Relaxed surfaces of Mn3TcTi2O9 (P3c1)

Miller indices refer to the conventional cell with roughly a = 5.2 Å, c = 13.7 Å. A slab's termination, or an adsorbate's site, needn't be the most stable one. Unless it was free, the lattice is the bulk crystal's, which may come from another functional.

A (10-10) slab (18 Mn, 54 O, 6 Tc and 12 Ti atoms), relaxed in r2SCAN+U with the first 30 atoms held:
90
Lattice="5.2221 0 0 0 13.7667 0 0 0 27.2388" pbc="T T F"
O 1.045 3.388 11.872
O 4.177 10.272 11.872
O 4.604 1.11 12.028
O 0.618 7.994 12.028
Mn 2.611 1.719 12.091
Ti 2.611 4.751 12.091
Mn 2.611 8.603 12.091
Ti 2.611 11.634 12.091
O 4.241 5.667 12.327
O 0.981 12.551 12.327
O 1.591 5.667 13.384
O 3.631 12.551 13.384
Tc 0 0.093 13.598
O 3.205 3.388 13.556
Mn 0 3.954 13.598
Tc 0 6.976 13.598
O 2.017 10.272 13.556
Mn 0 10.837 13.598
O 1.669 1.11 13.849
O 3.553 7.994 13.849
O 4.171 1.11 14.919
O 1.051 7.994 14.919
Ti 2.611 2.484 15.106
O 4.612 5.667 15.084
Mn 2.611 6.373 15.106
Ti 2.611 9.368 15.106
O 0.61 12.551 15.084
Mn 2.611 13.257 15.106
O 0.972 3.388 15.366
O 4.25 10.272 15.366
O 4.373 3.406 7.144
O 0.849 10.29 7.144
Mn 0.129 1.667 7.553
Mn 5.093 8.55 7.553
O 2.022 1.255 7.686
O 1.575 5.739 7.682
O 3.2 8.138 7.686
O 3.647 12.622 7.682
Ti 0.146 4.677 8.025
Ti 5.076 11.56 8.025
Mn 2.876 2.981 8.7
Mn 2.346 9.864 8.7
O 4.192 5.686 8.937
O 1.031 12.569 8.937
Tc 2.577 6.88 9.024
Tc 2.645 13.763 9.024
O 4.26 1.215 9.239
O 0.862 3.402 9.169
O 0.962 8.098 9.239
O 4.361 10.285 9.168
O 1.558 1.065 10.411
O 3.664 7.948 10.411
O 1.964 5.719 10.637
Mn 0 6.385 10.64
O 3.258 12.602 10.637
Mn 0 13.269 10.64
Ti 0.037 2.444 10.657
Ti 5.185 9.327 10.657
O 3.616 3.352 10.776
O 1.606 10.235 10.776
O 3.649 3.381 16.378
O 1.573 10.264 16.378
O 1.906 1.046 16.532
O 3.316 7.929 16.532
Mn 5.198 1.711 16.562
Ti 0.063 4.753 16.571
Mn 0.026 8.592 16.564
Ti 5.158 11.636 16.57
O 1.574 5.792 16.869
O 3.648 12.676 16.87
O 0.737 3.255 17.986
O 4.19 5.475 17.958
O 4.482 10.14 17.987
O 1.032 12.36 17.957
Tc 2.478 0.046 18.245
Mn 2.678 3.948 18.246
Tc 2.742 6.926 18.243
Mn 2.544 10.836 18.243
O 3.757 1.583 18.539
O 1.455 8.457 18.532
Ti 0.006 2.29 19.395
Ti 5.213 9.172 19.393
O 1.958 5.657 19.481
O 3.263 12.544 19.482
O 1.096 0.742 19.594
O 4.12 7.626 19.595
Mn 5.193 5.591 19.829
Mn 0.028 12.473 19.829
O 4.777 3.661 20.408
O 0.448 10.542 20.405

A (11-20) slab (24 Mn, 72 O, 8 Tc and 16 Ti atoms), relaxed in r2SCAN+U:
120
Lattice="9.0449 0 0 0 13.7667 0 0 0 24.6356" pbc="T T F"
O 3.06 1.174 7.413
O 0.358 5.788 7.483
O 8.402 0.792 7.626
O 5.824 5.543 7.585
O 2.777 10.267 7.63
O 6.526 10.813 7.603
O 5.734 1.738 7.833
O 3.176 5.509 7.875
O 0.132 10.234 7.892
Mn 4.686 3.741 8.239
Mn 7.547 12.685 8.196
Mn 1.317 1.5 8.317
Mn 7.614 6.261 8.289
Mn 4.588 10.966 8.317
Tc 4.363 0.376 8.393
Ti 1.483 4.851 8.422
Mn 1.56 8.555 8.394
Ti 7.501 2.082 8.523
Tc 4.628 6.729 8.457
Ti 7.501 9.566 8.49
Ti 1.638 11.317 8.574
O 0.079 3.264 8.706
O 6.186 8.088 8.693
O 3.043 12.613 8.882
O 2.804 3.313 9.294
O 8.817 7.974 9.256
O 3.232 7.983 9.428
O 0.179 12.541 9.412
O 5.795 12.687 9.382
O 6.302 3.485 9.573
O 7.659 1.188 10.126
O 1.248 5.631 10.081
O 4.785 5.831 10.13
O 1.733 10.275 10.089
O 4.255 1.066 10.152
O 7.288 10.295 10.153
O 1.531 1.11 10.361
O 7.594 5.691 10.365
O 4.612 10.299 10.354
Mn 9.014 3.865 10.844
Mn 6.064 8.59 10.925
Tc 9.043 0.033 10.996
Ti 2.923 2.546 10.96
Ti 6.113 4.697 10.994
Mn 2.981 6.362 11.023
Tc 9.016 7.009 10.98
Ti 3.154 9.283 11.019
Ti 5.948 11.734 10.998
Mn 2.976 13.257 10.98
Mn 5.94 1.775 11.128
Mn 9.037 10.878 11.1
O 4.529 3.405 11.574
O 1.584 8.002 11.582
O 7.537 12.566 11.642
O 1.265 12.538 11.941
O 1.657 3.434 11.99
O 7.331 3.421 12.024
O 4.314 8.023 11.951
O 7.693 8.018 12.031
O 4.699 12.625 12.016
O 3.171 1.136 12.605
O 0.177 5.742 12.62
O 2.809 10.304 12.612
O 6.18 10.317 12.646
O 8.836 1.139 12.686
O 5.788 5.654 12.695
O 3.014 5.683 12.995
O 6.106 1.119 13.054
O 0.007 10.288 13.063
Mn 4.514 3.995 13.537
Mn 1.418 8.658 13.509
Ti 7.676 2.399 13.618
Ti 1.425 4.851 13.638
Tc 4.521 6.916 13.641
Ti 1.591 11.58 13.643
Mn 7.503 13.245 13.614
Tc 4.493 0.125 13.656
Mn 1.541 1.707 13.711
Mn 7.498 6.373 13.657
Ti 7.446 9.429 13.676
Mn 4.492 10.748 13.793
O 0.089 3.416 14.282
O 6.054 7.994 14.276
O 3.072 12.574 14.271
O 2.765 3.412 14.484
O 6.255 3.391 14.547
O 8.778 7.949 14.484
O 3.137 8.072 14.511
O 0.263 12.714 14.507
O 5.771 12.514 14.555
O 1.78 10.369 15.064
O 7.753 1.1 15.208
O 4.701 5.658 15.225
O 1.272 5.804 15.255
O 7.327 10.196 15.342
O 4.294 1.092 15.38
O 7.565 5.73 15.754
O 1.663 1.206 15.943
O 4.602 10.148 15.931
Ti 2.978 2.684 16.147
Ti 6.16 4.433 16.063
Ti 2.978 8.966 16.114
Mn 6.081 1.671 16.243
Tc 8.885 7.259 16.243
Ti 6.005 11.735 16.214
Tc 0.106 13.613 16.18
Mn 0.065 4.083 16.32
Mn 5.839 8.383 16.32
Mn 3.092 13.146 16.347
Mn 3.024 5.802 16.441
Mn 0.162 10.626 16.397
O 4.654 3.351 16.745
O 1.212 8.621 16.803
O 7.7 12.391 16.762
O 7.299 3.383 17.006
O 2.003 3.93 17.033
O 3.879 7.676 17.011
O 1.303 12.428 17.051
O 7.582 8.057 17.223
O 4.882 12.674 17.152

A (01-12) slab (18 Mn, 54 O, 6 Tc and 12 Ti atoms), relaxed in r2SCAN+U with the first 30 atoms held:
90
Lattice="5.2221 0 0 0 16.4721 0 0 0 24.5689" pbc="T T F"
O 3.592 0.769 11.135
O 4.28 3.548 11.13
O 3.583 6.286 11.147
O 4.241 9.005 11.135
O 3.553 11.785 11.13
O 4.25 14.522 11.147
Ti 0 5.387 11.426
Ti 2.611 8.109 11.441
Ti 2.611 13.623 11.426
Ti 0 16.345 11.441
Tc 2.611 2.561 11.479
Tc 0 10.797 11.479
O 1.02 1.349 12.019
O 1.56 4.136 12.024
O 1.045 6.851 12.007
O 1.591 9.585 12.019
O 1.051 12.372 12.024
O 1.566 15.087 12.007
Mn 2.611 0.035 13.139
Mn 0 2.885 13.07
Mn 2.611 5.576 13.106
Mn 0 8.271 13.139
Mn 2.611 11.121 13.07
Mn 0 13.812 13.106
O 3.221 2.282 13.439
O 4.604 5.032 13.388
O 3.205 7.775 13.414
O 4.612 10.519 13.439
O 3.229 13.268 13.388
O 4.628 16.011 13.414
O 1.598 1.235 7.334
O 1.033 3.933 7.326
O 1.496 6.653 7.312
O 1.013 9.472 7.334
O 1.578 12.169 7.326
O 1.114 14.889 7.312
Tc 0.021 0.087 7.549
Tc 2.591 8.323 7.549
Ti 2.436 2.834 7.836
Ti 0.155 5.546 7.814
Ti 0.175 11.07 7.836
Ti 2.457 13.782 7.814
O 4.073 1.64 8.121
O 3.701 4.342 8.149
O 4.132 7.048 8.081
O 3.76 9.876 8.121
O 4.132 12.578 8.149
O 3.701 15.284 8.081
Mn 2.638 0.265 9.196
Mn 5.195 8.501 9.196
Mn 5.075 3.009 9.278
Mn 2.704 5.872 9.252
Mn 2.758 11.245 9.278
Mn 5.129 14.108 9.252
O 1.911 2.636 9.617
O 0.642 5.349 9.612
O 0.7 10.872 9.617
O 1.969 13.585 9.612
O 1.941 8.018 9.735
O 0.67 16.254 9.735
O 1.612 0.567 14.808
O 0.999 8.803 14.808
O 0.946 3.277 14.887
O 1.673 6.02 14.868
O 1.665 11.513 14.887
O 0.938 14.256 14.868
Ti 2.553 7.863 15.218
Ti 0.058 16.099 15.218
Ti 2.591 2.458 15.254
Tc 0.003 5.062 15.339
Ti 0.02 10.694 15.254
Tc 2.608 13.298 15.339
O 4.157 1.07 15.936
O 3.568 3.917 15.89
O 3.676 9.306 15.936
O 4.264 12.153 15.89
O 4.207 6.709 16.026
O 3.626 14.945 16.026
Mn 2.579 0.035 16.658
Mn 0.032 8.271 16.658
Mn 0.115 2.617 16.879
Mn 2.422 5.509 16.858
Mn 2.496 10.853 16.879
Mn 0.189 13.745 16.858
O 1.989 1.813 17.013
O 1.708 7.482 16.985
O 0.622 10.05 17.013
O 0.903 15.718 16.985
O 0.642 4.599 17.15
O 1.969 12.835 17.15

A (10-14) slab (24 Mn, 72 O, 8 Tc and 16 Ti atoms), relaxed in r2SCAN+U with the first 48 atoms held:
120
Lattice="5.2221 0 0 0 22.7324 0 0 0 25.6968" pbc="T T F"
O 4.628 2.655 11.118
O 0.61 6.419 11.118
O 4.604 10.259 11.118
O 0.594 14.021 11.118
O 4.612 17.785 11.118
O 0.618 21.625 11.118
Ti 0 0.874 11.337
Ti 0 4.646 11.315
Tc 0 8.393 11.26
Ti 0 12.241 11.337
Ti 0 16.013 11.315
Tc 0 19.759 11.26
Mn 2.611 2.964 11.594
Mn 2.611 10.578 11.641
Mn 2.611 14.33 11.594
Mn 2.611 21.944 11.641
Mn 2.611 6.829 11.693
Mn 2.611 18.195 11.693
O 1.639 1.215 12.214
O 3.592 5.013 12.187
O 1.669 8.81 12.221
O 3.583 12.581 12.214
O 1.63 16.38 12.187
O 3.553 20.176 12.221
O 4.177 0.396 12.837
O 1.02 4.172 12.828
O 1.045 11.762 12.837
O 4.203 15.538 12.828
O 4.171 7.959 12.869
O 1.051 19.325 12.869
O 3.221 2.82 13.857
O 1.993 6.66 13.857
O 3.205 10.422 13.857
O 2.001 14.186 13.857
O 3.229 18.027 13.857
O 2.017 21.789 13.857
Tc 2.611 4.794 13.999
Tc 2.611 16.161 13.999
Ti 2.611 1.047 14.054
Ti 2.611 8.642 14.076
Ti 2.611 12.414 14.054
Ti 2.611 20.008 14.076
Mn 0 10.732 14.332
Mn 0 22.098 14.332
Mn 0 3.23 14.432
Mn 0 6.979 14.38
Mn 0 14.596 14.432
Mn 0 18.345 14.38
O 4.177 0.031 7.447
O 3.588 7.45 7.569
O 1.47 5.292 7.812
O 4.301 16.166 7.763
O 2.195 17.968 7.948
O 3.106 2.507 8.23
O 2.143 14.093 8.236
O 2.002 21.278 8.235
Tc 2.716 0.499 8.442
Mn 5.183 6.507 8.441
O 3.295 10.252 8.402
Ti 2.743 15.871 8.611
Mn 0.156 17.773 8.628
Ti 2.572 4.262 8.693
Ti 2.766 8.484 8.682
Tc 2.7 12.19 8.685
Ti 2.621 19.595 8.701
Mn 0.113 14.443 8.774
Mn 0.074 21.829 8.83
Mn 5.058 2.67 8.982
Mn 0.035 10.431 9.026
O 4.584 12.562 9.058
O 0.891 8.479 9.193
O 4.419 19.74 9.16
O 4.213 4.847 9.394
O 0.872 1.017 9.454
O 1.054 16.191 9.585
O 3.559 0.21 10.137
O 1.492 3.88 10.126
O 1.467 11.476 10.086
O 3.657 15.357 10.137
O 3.562 7.895 10.224
O 1.683 19.258 10.204
O 4.256 12.731 14.84
O 4.264 20.33 14.849
O 0.964 1.467 14.869
O 4.287 5.259 14.939
O 0.917 8.965 14.921
O 0.916 16.588 14.898
O 3.678 0.642 15.529
O 1.571 11.879 15.53
O 1.568 19.475 15.527
O 3.618 8.114 15.576
O 3.648 15.673 15.6
O 1.553 4.43 15.655
O 0.561 14.462 16.644
Ti 0.222 16.492 16.646
O 0.715 22.051 16.594
O 4.663 3.206 16.745
Ti 4.938 5.088 16.674
Ti 0.203 8.903 16.674
O 4.571 18.095 16.704
Tc 0.052 1.179 16.808
O 0.482 6.86 16.832
O 4.529 10.491 16.776
Tc 5.188 12.566 16.812
Ti 0.063 20.175 16.92
Mn 2.619 3.344 17.082
Mn 2.522 7.17 17.098
Mn 2.563 14.769 17.135
Mn 2.69 22.301 17.341
Mn 2.556 11.196 17.406
Mn 2.617 18.733 17.357
O 1.649 1.675 17.551
O 3.411 5.419 17.591
O 1.729 9.123 17.556
O 3.545 13.068 17.562
O 1.746 16.692 17.554
O 3.643 20.579 17.582
O 4.162 0.875 18.132
O 0.997 12.139 18.234
O 1.069 19.692 18.224

A (01-13) slab (24 Mn, 72 O, 8 Tc and 16 Ti atoms, net moment 2 μB), relaxed in r2SCAN+U with the first 44 atoms held:
120
Lattice="5.2221 0 0 -2.611 19.3286 0 0 0 27.4446" pbc="T T F"
O 1.045 1.202 11.494
O 3.229 7.765 11.593
Mn 2.611 5.598 11.702
O 0.981 14.396 11.829
Tc 0 16.22 11.816
O -1.051 17.872 12.042
O -0.61 5.079 12.182
Mn 0 2.816 12.326
Ti 2.611 13.577 12.304
O 1.639 11.731 12.372
O -1.591 15.138 12.582
O 3.205 2.384 12.694
Mn 2.611 0.166 12.821
Ti 0 10.905 12.821
O 0.942 9.043 12.89
O -1.045 12.453 13.105
O 1.993 19.017 13.204
Mn 2.611 16.849 13.312
O 1.63 6.319 13.439
Tc 2.611 8.143 13.426
O 3.662 9.795 13.652
O 0.61 16.331 13.792
Ti 0 5.5 13.915
Mn 0 14.068 13.937
O 0.972 3.654 13.983
O 4.203 7.061 14.192
O 2.017 13.635 14.304
Ti 2.611 2.827 14.432
Mn 2.611 11.418 14.432
O 1.669 0.966 14.501
O 3.656 4.376 14.715
O 0.618 10.94 14.814
Mn 0 8.772 14.923
Tc 0 0.066 15.037
O -1.63 17.57 15.05
O 4.171 1.718 15.263
O 2.001 8.253 15.403
Mn 2.611 5.991 15.548
Ti 0 16.751 15.525
O -0.972 14.906 15.593
O 1.02 18.312 15.803
O 0.594 5.558 15.915
Mn 0 3.341 16.042
Ti 2.611 14.079 16.042
O 0.421 9.893 7.286
O -1.089 17.272 7.284
O 4.575 0.546 7.633
Mn 0.348 7.972 7.637
O -1.384 14.461 7.785
O 2.075 7.128 7.899
Ti 2.706 18.237 7.932
Ti -0.255 15.785 8.201
O 0.446 4.33 8.332
Mn 2.197 5.169 8.341
Tc 2.538 13.068 8.386
O 1.309 17.205 8.433
Mn 0.088 2.272 8.49
O -1.502 11.527 8.569
O 1.189 14.572 8.712
Ti -0.036 10.457 8.863
Mn 0.194 19.2 8.884
O 2.056 1.841 8.964
O -0.945 8.563 9.131
O 1.162 11.917 9.312
Ti 2.667 7.765 9.619
O -1.764 18.621 9.553
O 3.555 5.803 9.656
O 1.584 9.24 9.821
Mn 2.382 15.778 9.901
O -0.782 15.954 9.975
O 4.281 3.057 10.208
Tc -0.018 4.893 10.192
Mn 0.011 13.339 10.237
O 1.035 6.564 10.396
Ti 2.608 2.3 10.639
Mn 2.614 10.905 10.64
O 3.233 13.368 10.59
O 3.632 0.425 10.724
O 1.62 3.87 10.925
O -0.601 10.527 11.064
Mn 0.028 8.29 11.182
O 1.689 17.083 11.295
Ti 2.644 18.992 11.262
O -1.644 12.333 16.097
O 1.521 15.671 16.328
O 1.975 2.8 16.462
Mn 2.68 0.677 16.606
O -0.999 9.565 16.6
Tc -0.008 11.382 16.706
O 0.628 0.214 16.998
O 1.142 13.019 17.008
O 3.566 6.811 17.139
Ti 2.614 8.79 17.207
Mn 2.512 17.265 17.206
O 1.603 10.336 17.523
O -0.669 16.897 17.513
Mn 0.049 14.617 17.635
O 4.234 4.025 17.655
Ti -0.054 6.103 17.679
O 0.958 7.611 18.021
O -1.927 14.319 18.018
Tc 2.581 3.154 18.236
O 3.625 1.44 18.32
Mn 2.671 12.024 18.422
O 1.66 4.856 18.618
O -0.645 11.38 18.553
Ti 0.052 0.543 18.707
Mn -0.144 9.363 18.69
O 1.523 18.203 18.834
O 3.232 8.603 18.986
O 0.915 2.223 19.16
Mn 2.7 6.631 19.151
Ti -0.147 17.387 19.201
O 1.016 15.537 19.272
Mn 0.018 3.966 19.503
O -0.687 5.786 19.515
O -1.165 18.822 19.525
Tc 2.647 14.866 19.724
O 2.582 13.171 20.234
O -1.327 16.106 20.21

A (01-11) slab (18 Mn, 54 O, 6 Tc and 12 Ti atoms, net moment 2 μB), relaxed in r2SCAN+U with the first 33 atoms held:
90
Lattice="5.2221 0 0 -2.611 14.4905 0 0 0 27.277" pbc="T T F"
O 1.993 1.976 11.334
O 1.639 11.722 11.647
Ti 0 10.782 11.681
Mn 2.611 5.168 11.939
O -1.56 9.418 11.932
O 0.594 4.617 12.075
O 0.981 14.35 12.344
Ti 2.611 13.405 12.406
Mn 0 7.937 12.616
O -1.045 12.043 12.624
O 2.001 7.259 12.815
Tc 2.611 1.5 13.144
O 4.28 2.544 13.064
O 1.02 0.189 13.349
Mn 2.611 10.525 13.352
O 0.618 9.927 13.482
Ti 0 4.242 13.829
O 3.583 5.182 13.795
O 1.56 2.878 14.081
Mn 0 13.119 14.087
O 2.017 12.568 14.223
O -0.981 7.81 14.493
Ti 2.611 6.866 14.554
Mn 0 1.398 14.764
O 1.045 5.503 14.772
O 3.221 0.72 14.963
O -1.669 10.495 15.212
Tc 0 9.451 15.292
Mn 2.611 3.986 15.5
O 1.591 8.14 15.497
O 4.604 3.387 15.63
O -0.972 13.133 15.943
Ti 2.611 12.193 15.978
O -0.974 10.334 7.293
O 1.839 7.833 7.527
O 2.922 3.848 7.853
Ti 2.758 9.403 7.877
Mn -0.352 3.894 7.982
O -1.548 12.996 8.031
Mn 2.605 6 8.309
Ti -0.202 11.789 8.282
O 1.557 10.664 8.364
O -0.538 5.957 8.58
Tc -0.011 0.097 8.656
O 1.559 1.305 8.679
O 1.022 13.291 8.895
Mn 0.281 8.037 9.005
Ti 2.493 2.754 9.355
O 3.539 8.65 9.366
O 4.121 1.597 9.517
O 0.883 3.815 9.538
Mn 2.498 11.932 9.769
O -0.685 11.293 9.974
O 1.629 6.474 10.126
Ti -0.08 5.367 10.377
Mn -0.011 14.487 10.382
O 3.652 4.139 10.474
O -1.977 13.805 10.72
O 0.937 9.053 10.853
Tc 2.63 8.043 11.029
Mn -0.051 2.463 11.177
O -1.019 6.75 11.248
Mn 0.031 6.464 16.28
O 1.036 10.838 16.291
O 3.234 6.069 16.39
O 1.005 1.323 16.606
Ti 2.611 0.375 16.806
Mn 2.546 9.323 16.855
O 1.672 13.419 17.033
O -0.669 8.69 17.107
O 1.651 4.068 17.327
Tc 0.037 2.906 17.476
Mn -0.018 12.127 17.598
O 3.633 1.638 17.743
O -1.892 11.24 17.851
O 1.112 6.778 18.133
Ti 2.692 5.678 18.262
Mn 0.158 0.209 18.415
O 4.171 4.274 18.427
O -0.585 13.935 18.355
Ti -0.052 8.286 18.752
O 1.636 9.312 18.819
Mn 2.485 2.911 19.052
O 0.657 2.087 19.164
O 3.974 6.855 19.189
Mn 0.132 5.363 19.631
Tc 2.836 10.584 19.568
O 2.008 4.85 19.816
O -0.866 9.553 19.889
O 2.312 11.679 20.723

A (11-26) slab (36 Mn, 108 O, 12 Tc and 24 Ti atoms), relaxed in r2SCAN+U with the first 60 atoms held:
180
Lattice="9.0449 0 0 0 20.8555 0 0 0 24.2579" pbc="T T F"
O 3.037 1.942 10.797
O 0.042 8.916 10.798
Mn 4.522 9.736 10.831
O 6.093 15.861 10.826
Mn 0 20.164 10.831
Mn 7.537 2.867 10.925
Mn 6.03 6.299 10.876
Mn 3.015 13.294 10.925
Mn 1.507 16.727 10.876
O 5.794 1.664 11.042
O 2.754 8.632 11.047
O 8.795 15.618 11.04
O 0.214 1.635 11.067
O 6.248 8.578 11.096
O 3.202 15.536 11.112
Tc 4.522 3.265 11.377
O 3.202 4.726 11.448
Ti 1.507 10.262 11.429
O 0.214 11.633 11.445
Tc 0 13.692 11.377
O 6.248 18.614 11.439
Ti 6.03 20.69 11.429
O 8.795 4.644 11.52
Ti 3.015 6.804 11.45
O 5.794 11.604 11.47
Ti 7.537 17.232 11.45
O 2.754 18.559 11.488
O 6.093 4.4 11.734
O 3.037 11.325 11.715
O 0.042 18.275 11.737
O 4.565 6.955 12.521
O 1.571 13.9 12.549
O 7.56 20.836 12.521
Mn 3.015 0.905 12.648
Mn 1.507 4.338 12.599
Mn 0 7.775 12.554
Mn 7.537 11.333 12.648
Mn 6.03 14.766 12.599
Mn 4.522 18.202 12.554
O 1.726 6.616 12.819
O 7.277 6.671 12.771
O 7.724 13.574 12.836
O 4.272 13.656 12.763
O 4.736 20.529 12.791
O 1.271 20.558 12.765
Tc 0 1.303 13.101
Tc 4.522 11.731 13.101
O 4.272 2.682 13.243
O 7.724 2.764 13.171
Ti 7.537 4.843 13.174
Ti 6.03 8.301 13.153
O 1.271 9.643 13.194
O 4.736 9.671 13.168
Ti 3.015 15.271 13.174
O 7.277 16.598 13.211
O 1.726 16.653 13.163
Ti 1.507 18.728 13.153
O 7.56 9.364 13.438
O 1.571 2.439 13.457
O 4.565 16.314 13.461
O 3.431 11.902 7.041
O 0.326 19.267 7.117
O 3.278 5.964 7.185
O 5.871 8.242 7.305
O 0.649 12.941 7.3
O 6.551 19.964 7.285
Mn 4.642 13.575 7.419
Mn 1.679 20.694 7.442
Mn 0.117 3.29 7.504
O 5.888 5.512 7.471
Mn 7.61 6.773 7.468
Mn 6.178 10.274 7.526
O 8.968 1.318 7.643
O 9.039 5.284 7.58
O 6.21 12.256 7.733
Mn 3.127 17.241 7.652
O 6.039 1.952 7.757
O 3.177 8.646 7.811
O 3.154 19.261 7.76
Tc 4.45 7.113 7.861
O 3.043 15.186 7.894
O 0.043 15.689 7.938
Ti 7.292 0.49 8
O 5.691 15.315 8.014
Tc 0.024 17.74 8.019
O 2.618 1.539 8.112
O 8.605 8.432 8.126
Ti 3.13 10.563 8.109
Ti 1.303 14.348 8.072
Ti 5.969 3.829 8.182
Mn 1.45 8.241 8.943
Mn 0.003 11.817 8.872
Mn 5.993 18.814 8.933
Mn 4.428 1.255 8.953
Mn 2.837 4.878 8.997
O 7.516 3.836 9.12
O 4.679 10.637 9.072
Mn 7.405 15.279 9.083
O 1.604 17.683 9.084
O 1.232 3.586 9.264
O 4.584 3.734 9.323
O 7.357 10.539 9.274
O 1.669 10.562 9.28
O 4.357 17.54 9.283
O 7.632 17.543 9.267
Tc 9.008 5.216 9.605
Ti 6.098 12.239 9.634
Tc 4.575 15.587 9.59
Ti 1.62 1.731 9.712
O 7.639 6.64 9.705
O 4.368 6.763 9.673
Ti 7.682 8.748 9.744
O 4.682 13.497 9.685
Ti 3.056 19.212 9.683
O 1.661 20.545 9.69
O 7.322 20.679 9.738
O 1.309 13.645 9.789
O 1.586 6.365 9.879
O 7.613 13.292 9.919
O 4.599 20.275 9.922
Mn 4.343 5.616 14.133
Mn 1.336 12.658 14.074
Mn 7.462 19.495 14.127
Mn 5.935 2.354 14.306
O 8.981 4.976 14.31
O 6.026 11.903 14.324
O 2.974 18.864 14.305
Mn 2.914 9.385 14.379
Mn 8.927 16.414 14.355
O 0.174 18.557 14.432
O 6.161 4.642 14.487
O 2.625 4.658 14.511
O 3.106 11.674 14.536
O 8.718 11.654 14.508
O 5.707 18.549 14.464
O 3.179 0.816 14.929
O 0.206 7.699 14.916
Tc 8.994 9.733 14.946
O 6.212 14.706 14.918
Tc 4.467 20.107 14.87
O 8.877 0.704 14.992
O 5.874 7.674 14.99
Ti 7.432 13.222 15.008
O 2.799 14.632 15.006
O 6.133 0.434 15.138
Ti 2.896 2.775 15.119
Ti 1.394 6.148 15.053
O 3.027 7.421 15.144
O 0.057 14.403 15.121
Ti 5.928 16.717 15.102
O 4.56 3.104 15.941
O 1.593 10.118 16
O 7.501 17.061 15.983
Mn 1.628 0.283 16.169
Mn 7.691 7.35 16.204
Mn 4.641 14.286 16.167
Ti 1.434 14.725 16.233
Ti 7.523 0.784 16.251
O 1.593 2.529 16.328
Tc 4.478 7.81 16.251
O 7.626 9.485 16.284
Mn 6.079 10.975 16.335
O 4.6 16.435 16.311
Mn 9.009 3.939 16.422
Ti 5.925 4.462 16.364
Ti 2.883 11.545 16.42
O 7.3 2.674 16.539
O 4.722 5.843 16.52
O 4.333 9.701 16.479
Mn 3.083 17.988 16.46
O 7.214 12.673 16.61
O 4.263 19.598 16.618
O 1.129 5.65 16.656
O 1.241 16.511 16.656
Tc 8.983 18.3 16.744
O 4.442 12.355 16.846
O 7.385 5.437 16.855
O 1.811 12.991 16.888
O 1.542 19.313 16.985
O 7.955 20.052 17

A (10-12) slab (18 Mn, 54 O, 6 Tc and 12 Ti atoms, net moment 0.1 μB), relaxed in r2SCAN+U with the first 34 atoms held:
90
Lattice="5.2221 0 0 0 16.4721 0 0 0 26.2841" pbc="T T F"
O 3.221 7.19 11.13
O 4.612 15.426 11.13
O 3.553 1.577 11.375
O 4.28 9.813 11.375
Mn 0 7.768 11.536
Mn 2.611 16.004 11.536
Ti 2.611 5.584 11.905
Ti 0 13.82 11.905
O 1.051 0.989 12.269
O 1.56 9.225 12.269
O 2.017 3.641 12.381
O 0.594 11.877 12.381
O 0.981 6.221 12.606
O 1.63 14.457 12.606
Mn 0 4.091 12.727
Mn 2.611 12.327 12.727
Ti 2.611 2.035 13.18
Ti 0 10.271 13.18
O 3.631 5.64 13.489
O 4.203 13.876 13.489
O 3.229 0.093 13.633
O 4.604 8.329 13.633
O 4.25 2.647 13.894
O 3.583 10.883 13.894
Mn 0 0.568 14.02
Mn 2.611 8.804 14.02
Tc 0 6.617 14.387
Tc 2.611 14.853 14.387
O 1.566 2.082 14.754
O 1.045 10.318 14.754
O 0.61 4.707 14.909
O 2.001 12.943 14.909
O 1.669 7.329 15.154
O 0.942 15.566 15.154
O 1.571 0.619 7.143
O 0.988 8.887 7.114
Mn 0.166 1.867 7.816
Mn 2.406 10.126 7.815
Ti 5.212 7.977 8.243
O 4.171 3.382 8.316
O 3.658 11.655 8.311
Ti 2.566 16.196 8.289
O 4.716 6.115 8.396
O 3.015 14.369 8.382
O 3.545 8.653 8.728
O 4.24 0.407 8.769
Mn 2.749 6.629 9.114
Mn 4.98 14.782 9.091
Ti 5.177 4.499 9.354
Ti 2.587 12.657 9.397
O 1.018 8.016 9.721
O 1.76 10.822 9.738
O 0.812 2.499 9.791
O 1.751 5.025 9.828
O 1.53 16.254 9.773
O 0.812 13.307 9.897
Mn 2.736 3.067 10.16
Mn 5.044 11.271 10.158
Tc 0.015 0.879 10.644
Tc 2.563 9.091 10.623
O 4.213 4.579 10.9
O 3.59 12.831 10.903
Mn 2.614 5.296 15.25
Mn 0.004 13.615 15.362
Ti 0.154 3.058 15.808
Ti 2.449 11.344 15.796
O 4.122 6.709 16.029
O 3.665 14.963 16.022
O 4.642 1.278 16.146
O 3.178 9.458 16.167
O 3.579 3.738 16.379
O 4.208 11.937 16.417
Mn 2.661 1.631 16.6
Mn 5.172 9.945 16.575
Ti 2.534 7.901 16.98
Ti 0.066 16.146 17.092
O 1.216 3.262 17.231
O 1.397 11.446 17.223
O 0.847 14.171 17.512
O 1.695 0.257 17.625
O 1.608 5.986 17.643
O 0.852 8.406 17.578
Tc 2.763 4.546 17.905
Mn 5.091 6.809 17.978
Tc 5.004 12.706 18.005
Mn 2.709 14.973 18.021
O 3.618 7.804 18.401
O 4.268 16.135 18.473
O 4.236 5.228 18.694
O 3.596 13.333 18.879
